Relaxed structures from a DFT study of MoO2Cl2 adsorbed on bare bixbyite Y2O3(111)

They can include metastable forms and reference structures, such as a clean host or a free molecule. Learned potentials proposed many of the starting structures, and made any amorphous part.

A slab (Cl2MoO74Y48), relaxed in r2SCAN+rVV10 with the first 40 atoms held:
125
Lattice="14.9658 0 0 -7.4829 12.9608 0 0 0 29" pbc="T T F"
O -0.028 6.558 5
O -1.793 9.699 5
O 1.81 9.658 5.001
O 3.585 6.307 5.317
O -3.818 6.697 5.316
O 0.222 12.912 5.317
O 9.199 3.11 5.449
O 7.665 6.412 5.45
O 10.955 0.029 5.457
O 5.573 3.434 5.451
O 2.027 3.454 5.459
O 9.457 9.473 5.458
Y 7.277 2.026 5.811
Y 9.565 5.29 5.811
Y 5.596 5.64 5.811
Y -0.003 8.639 5.75
Y -1.866 5.791 5.893
Y 3.393 8.45 5.894
Y -1.538 11.675 5.894
Y 11.103 2.109 6.04
Y 3.754 2.286 6.041
Y 1.62 5.535 6.039
Y 7.582 8.562 6.041
Y -3.504 8.785 6.039
Y 1.873 11.597 6.039
Y 0.318 2.337 6.259
Y -5.621 11.512 6.259
Y 5.294 12.068 6.259
O 1.976 0.774 6.368
O 13.301 1.325 6.368
O 7.161 10.857 6.368
O 5.379 0.816 6.641
O 11.563 4.25 6.64
O 5.496 7.889 6.642
O -0.355 4.382 6.806
O 3.86 10.463 6.805
O -3.515 11.072 6.805
O -1.696 7.598 7.076
O 1.743 7.694 7.076
O -0.058 10.624 7.076
O 7.559 2.281 7.975
O 5.69 5.27 7.973
O 9.213 5.397 7.98
O 11.004 1.901 8.216
O 3.624 2.48 8.209
O 7.817 8.574 8.216
O 0.29 2.121 8.447
O 2.011 5.14 8.364
O -4.05 8.646 8.355
O -5.821 11.65 8.444
O 2.036 12.149 8.353
O 5.505 12.15 8.441
Y 2.13 0.88 8.838
Y 5.58 1.332 8.811
Y 11.021 4.16 8.81
Y 5.859 7.444 8.811
Y 7.164 10.661 8.825
Y 13.136 1.412 8.852
Y 0.005 4.348 9.047
Y 7.491 4.309 9.017
Y -3.756 10.786 9.016
Y 3.725 10.802 9.006
Y 9.115 1.183 9.233
Y 3.958 4.468 9.187
Y 1.843 7.255 9.216
Y 9.393 7.294 9.225
Y -2.121 7.752 9.212
Y 0.265 10.96 9.177
O 1.947 9.491 9.55
O -1.72 9.946 9.584
O -2.002 3.51 9.692
O -0.261 6.552 9.654
O 5.433 9.447 9.702
O -3.449 12.938 9.674
O 7.145 0.097 9.834
O 11.336 6.152 9.82
O 3.987 6.727 9.831
O 5.757 3.228 10.045
O 7.421 6.348 10.048
O 9.291 3.357 10.062
O 13.184 0.923 10.978
O 1.684 1.05 10.967
O 7.502 10.949 10.974
O -4.001 10.514 11.231
O 0.382 4.294 11.269
O 3.659 11.052 11.258
O 9.491 0.711 11.395
O 3.41 4.351 11.36
O 9.574 7.817 11.409
O 0.24 10.756 11.514
O 1.767 7.426 11.616
O -1.981 7.857 11.649
Y 2.051 9.661 11.743
Y -1.893 10.075 11.778
Y -0.273 6.355 11.886
Y 7.398 0.051 12.021
Y -1.626 3.112 12.002
Y 3.839 6.347 11.993
Y 11.23 6.353 11.994
Y 5.645 10.044 11.979
Y -3.986 12.81 11.987
Y 11.548 0.162 12.212
Y 1.856 2.851 12.179
Y 9.383 2.987 12.231
Y 5.425 3.299 12.216
Y 7.703 6.584 12.209
Y 9.008 9.91 12.155
Y 0.002 0.012 12.278
O 5.785 5.491 12.526
O 7.317 2.207 12.574
O -2.009 5.196 12.559
O 9.406 5.189 12.572
O -1.982 12.123 12.555
O 3.818 1.931 12.703
O 11.386 2.314 12.735
O 7.191 8.658 12.692
O 0.013 2.073 13.032
O -5.705 11.889 13.019
O 5.703 11.911 13.028
O 3.873 8.594 13.101
O 2.945 6.333 14.199
Cl 2.052 10.609 14.342
Cl 0.384 7.831 14.505
Mo 2.795 8.047 14.491
O 3.493 8.311 15.988

A slab (Cl2MoO74Y48), relaxed in r2SCAN+rVV10 with the first 40 atoms held:
125
Lattice="14.9658 0 0 -7.4829 12.9608 0 0 0 29" pbc="T T F"
O -0.028 6.558 5
O -1.793 9.699 5
O 1.81 9.658 5.001
O 3.585 6.307 5.317
O -3.818 6.697 5.316
O 0.222 12.912 5.317
O 9.199 3.11 5.449
O 7.665 6.412 5.45
O 10.955 0.029 5.457
O 5.573 3.434 5.451
O 2.027 3.454 5.459
O 9.457 9.473 5.458
Y 7.277 2.026 5.811
Y 9.565 5.29 5.811
Y 5.596 5.64 5.811
Y -0.003 8.639 5.75
Y -1.866 5.791 5.893
Y 3.393 8.45 5.894
Y -1.538 11.675 5.894
Y 11.103 2.109 6.04
Y 3.754 2.286 6.041
Y 1.62 5.535 6.039
Y 7.582 8.562 6.041
Y -3.504 8.785 6.039
Y 1.873 11.597 6.039
Y 0.318 2.337 6.259
Y -5.621 11.512 6.259
Y 5.294 12.068 6.259
O 1.976 0.774 6.368
O 13.301 1.325 6.368
O 7.161 10.857 6.368
O 5.379 0.816 6.641
O 11.563 4.25 6.64
O 5.496 7.889 6.642
O -0.355 4.382 6.806
O 3.86 10.463 6.805
O -3.515 11.072 6.805
O -1.696 7.598 7.076
O 1.743 7.694 7.076
O -0.058 10.624 7.076
O 7.541 2.299 7.969
O 5.677 5.282 7.977
O 9.2 5.411 7.969
O 11.005 1.899 8.203
O 3.621 2.477 8.214
O 7.813 8.581 8.212
O 2.005 5.13 8.355
O -4.059 8.663 8.363
O -5.788 11.649 8.445
O 2.022 12.129 8.352
O 5.498 12.153 8.444
O 0.295 2.094 8.451
Y 2.141 0.875 8.827
Y 5.583 1.352 8.809
Y 11.015 4.164 8.802
Y 5.842 7.465 8.809
Y 7.165 10.672 8.835
Y 13.126 1.399 8.858
Y 0.006 4.317 9.019
Y 7.479 4.335 9.017
Y -3.727 10.792 9.015
Y 3.711 10.795 9.049
Y 9.116 1.195 9.162
Y 3.941 4.487 9.216
Y 1.823 7.252 9.218
Y 9.375 7.304 9.223
Y -2.146 7.716 9.179
Y 0.288 10.918 9.213
O -0.285 6.505 9.594
O 1.939 9.46 9.649
O -1.7 9.903 9.563
O -2.009 3.505 9.679
O 5.443 9.476 9.68
O -3.425 12.944 9.717
O 7.139 0.071 9.813
O 11.304 6.14 9.81
O 3.962 6.736 9.813
O 5.741 3.253 10.037
O 9.286 3.384 10.03
O 7.408 6.374 10.058
O 13.181 0.93 10.989
O 1.728 1.021 10.983
O 7.559 10.977 10.96
O 0.365 4.245 11.236
O 9.503 0.802 11.298
O -3.888 10.619 11.319
O 3.586 11.145 11.266
O 3.397 4.372 11.397
O 9.607 7.872 11.386
O -1.994 7.792 11.532
O 1.666 7.309 11.644
O 0.193 10.756 11.683
Y -0.307 6.289 11.786
Y -1.888 9.906 11.764
Y 2.15 9.542 11.909
Y 7.555 0.172 11.965
Y -1.639 3.096 11.993
Y 11.205 6.349 11.986
Y 3.837 6.537 11.989
Y 5.596 10.008 11.992
Y -4.06 12.851 11.984
Y 11.516 0.172 12.234
Y 1.863 2.856 12.159
Y 9.385 3.044 12.201
Y 5.399 3.379 12.201
Y 7.672 6.634 12.226
Y 9.018 9.931 12.169
Y 14.925 0.003 12.287
O 7.303 2.279 12.469
O 4.025 8.6 12.523
O -2.038 5.181 12.553
O 9.374 5.232 12.56
O 5.763 5.544 12.565
O 3.855 1.903 12.703
O 11.367 2.348 12.714
O 7.271 8.713 12.724
O 0.026 2.079 13.023
O -5.696 11.938 13.029
O 5.673 11.934 13.042
O -1.616 12.059 13.251
O -1.6 9.526 14.062
Cl 1.309 12.613 14.336
Mo -0.707 10.98 14.443
Cl 1.242 9.47 14.611
O -1.151 11.393 16.002

A slab (Cl2MoO74Y48), relaxed in r2SCAN+rVV10 with the first 40 atoms held:
125
Lattice="14.9658 0 0 -7.4829 12.9608 0 0 0 29" pbc="T T F"
O -0.028 6.558 5
O -1.793 9.699 5
O 1.81 9.658 5.001
O 3.585 6.307 5.317
O -3.818 6.697 5.316
O 0.222 12.912 5.317
O 9.199 3.11 5.449
O 7.665 6.412 5.45
O 10.955 0.029 5.457
O 5.573 3.434 5.451
O 2.027 3.454 5.459
O 9.457 9.473 5.458
Y 7.277 2.026 5.811
Y 9.565 5.29 5.811
Y 5.596 5.64 5.811
Y -0.003 8.639 5.75
Y -1.866 5.791 5.893
Y 3.393 8.45 5.894
Y -1.538 11.675 5.894
Y 11.103 2.109 6.04
Y 3.754 2.286 6.041
Y 1.62 5.535 6.039
Y 7.582 8.562 6.041
Y -3.504 8.785 6.039
Y 1.873 11.597 6.039
Y 0.318 2.337 6.259
Y -5.621 11.512 6.259
Y 5.294 12.068 6.259
O 1.976 0.774 6.368
O 13.301 1.325 6.368
O 7.161 10.857 6.368
O 5.379 0.816 6.641
O 11.563 4.25 6.64
O 5.496 7.889 6.642
O -0.355 4.382 6.806
O 3.86 10.463 6.805
O -3.515 11.072 6.805
O -1.696 7.598 7.076
O 1.743 7.694 7.076
O -0.058 10.624 7.076
O 7.537 2.29 7.974
O 5.67 5.278 7.982
O 9.201 5.407 7.971
O 10.999 1.901 8.206
O 3.633 2.483 8.218
O 7.817 8.572 8.209
O 0.29 2.1 8.444
O 2.009 5.138 8.366
O -4.059 8.656 8.36
O -5.789 11.648 8.441
O 2.013 12.133 8.351
O 5.506 12.155 8.437
Y 2.138 0.882 8.805
Y 5.594 1.343 8.826
Y 11.012 4.16 8.804
Y 5.844 7.462 8.809
Y 7.167 10.668 8.826
Y 13.122 1.399 8.867
Y 0.006 4.318 9.017
Y 7.478 4.333 9.013
Y -3.73 10.783 9.018
Y 3.721 10.799 9.027
Y 9.11 1.192 9.178
Y 3.94 4.488 9.235
Y 1.825 7.268 9.223
Y 9.376 7.3 9.225
Y -2.145 7.72 9.182
Y 0.278 10.924 9.216
O -0.278 6.517 9.597
O -1.713 9.894 9.572
O -2.011 3.512 9.68
O 1.954 9.474 9.658
O 5.45 9.467 9.665
O -3.437 12.941 9.689
O 11.312 6.14 9.817
O 3.956 6.745 9.83
O 7.15 0.078 9.887
O 9.275 3.385 10.039
O 5.755 3.245 10.06
O 7.407 6.368 10.059
O 7.564 10.967 10.945
O 13.181 0.941 10.993
O 1.713 1.059 10.951
O 0.365 4.249 11.23
O 3.649 11.156 11.205
O 9.516 0.809 11.303
O -3.874 10.61 11.318
O 3.404 4.387 11.417
O 9.611 7.863 11.388
O -1.981 7.802 11.576
O 0.163 10.736 11.584
O 1.647 7.357 11.71
Y -0.301 6.282 11.781
Y -1.858 9.91 11.783
Y 2.18 9.642 11.897
Y -4.08 12.871 11.924
Y 7.661 0.061 12.05
Y -1.649 3.089 11.996
Y 11.204 6.342 11.992
Y 3.836 6.556 12.003
Y 5.612 10.009 11.978
Y 1.858 2.868 12.16
Y 9.378 3.027 12.21
Y 5.419 3.352 12.218
Y 7.675 6.629 12.226
Y 9.025 9.935 12.163
Y 14.921 0.013 12.263
Y 11.505 0.141 12.277
O 4.011 8.632 12.546
O 7.319 2.184 12.573
O -2.034 5.183 12.565
O 9.373 5.223 12.57
O 5.765 5.535 12.577
O 3.841 1.913 12.707
O 11.358 2.344 12.727
O 7.278 8.706 12.722
O 0.024 2.086 13.025
O -5.705 11.95 12.982
O 5.699 11.92 13.034
O -1.96 12.221 13.119
Cl 1.959 11.845 13.902
O -1.966 9.727 14.246
Mo -2.13 11.393 14.719
O -3.69 11.616 15.297
Cl -0.662 12.04 16.296

A slab (Cl2MoO74Y48), relaxed in r2SCAN+rVV10 with the first 40 atoms held:
125
Lattice="14.9658 0 0 -7.4829 12.9608 0 0 0 29" pbc="T T F"
O -0.028 6.558 5
O -1.793 9.699 5
O 1.81 9.658 5.001
O 3.585 6.307 5.317
O -3.818 6.697 5.316
O 0.222 12.912 5.317
O 9.199 3.11 5.449
O 7.665 6.412 5.45
O 10.955 0.029 5.457
O 5.573 3.434 5.451
O 2.027 3.454 5.459
O 9.457 9.473 5.458
Y 7.277 2.026 5.811
Y 9.565 5.29 5.811
Y 5.596 5.64 5.811
Y -0.003 8.639 5.75
Y -1.866 5.791 5.893
Y 3.393 8.45 5.894
Y -1.538 11.675 5.894
Y 11.103 2.109 6.04
Y 3.754 2.286 6.041
Y 1.62 5.535 6.039
Y 7.582 8.562 6.041
Y -3.504 8.785 6.039
Y 1.873 11.597 6.039
Y 0.318 2.337 6.259
Y -5.621 11.512 6.259
Y 5.294 12.068 6.259
O 1.976 0.774 6.368
O 13.301 1.325 6.368
O 7.161 10.857 6.368
O 5.379 0.816 6.641
O 11.563 4.25 6.64
O 5.496 7.889 6.642
O -0.355 4.382 6.806
O 3.86 10.463 6.805
O -3.515 11.072 6.805
O -1.696 7.598 7.076
O 1.743 7.694 7.076
O -0.058 10.624 7.076
O 7.558 2.272 7.975
O 5.694 5.277 7.969
O 9.209 5.399 7.974
O 10.993 1.899 8.213
O 3.627 2.468 8.21
O 7.814 8.576 8.211
O 2.001 5.126 8.348
O 0.282 2.119 8.443
O -4.037 8.636 8.367
O -5.795 11.648 8.448
O 2.029 12.143 8.352
O 5.515 12.171 8.438
Y 5.573 1.329 8.807
Y 13.133 1.419 8.806
Y 10.998 4.156 8.808
Y 5.822 7.451 8.827
Y 7.176 10.669 8.835
Y 2.131 0.887 8.875
Y 0.006 4.343 9.023
Y 7.466 4.312 9.01
Y -3.738 10.782 9.033
Y 3.741 10.817 9.009
Y 9.101 1.174 9.226
Y 3.949 4.474 9.206
Y 1.867 7.246 9.19
Y 9.361 7.296 9.181
Y -2.115 7.718 9.222
Y 0.3 10.918 9.202
O -0.25 6.528 9.63
O 1.994 9.482 9.57
O -1.68 9.902 9.635
O -2.024 3.516 9.684
O 5.445 9.478 9.673
O -3.441 12.931 9.694
O 7.143 0.055 9.823
O 3.966 6.713 9.846
O 11.312 6.136 9.854
O 5.769 3.222 10.041
O 7.401 6.355 10.048
O 9.273 3.357 10.051
O 13.214 0.965 10.957
O 1.693 1.079 10.998
O 7.547 10.97 10.964
O 3.634 11.166 11.225
O 0.225 4.272 11.269
O 3.392 4.315 11.302
O -3.968 10.477 11.25
O 9.466 0.751 11.414
O 9.545 7.832 11.366
O 1.679 7.415 11.507
O -1.96 7.725 11.679
O 0.308 10.726 11.665
Y 2.208 9.56 11.761
Y -1.862 10.03 11.819
Y -1.596 3.003 11.932
Y -0.106 6.356 11.854
Y 7.367 0.054 11.995
Y 11.042 6.489 11.983
Y 5.6 9.987 11.988
Y -3.987 12.828 12.004
Y 3.745 6.453 12.1
Y 11.566 0.19 12.153
Y 9.336 2.994 12.206
Y 5.371 3.331 12.207
Y 7.598 6.598 12.22
Y 9.013 9.931 12.17
Y 1.867 2.94 12.274
Y -7.462 12.954 12.276
O 4.007 8.58 12.537
O 7.281 2.211 12.569
O 9.353 5.212 12.552
O 5.718 5.505 12.572
O -1.984 12.087 12.559
O 3.801 1.935 12.747
O 11.39 2.399 12.69
O 7.25 8.678 12.71
O -0.03 2.057 13.029
O -5.692 11.9 13.042
O 5.667 11.944 13.019
O -1.949 5.167 13.174
Cl 1.826 5.302 13.914
O -0.65 7.339 14.311
O -3.434 7.157 14.355
Mo -1.965 6.278 14.574
Cl -1.871 5.274 16.579
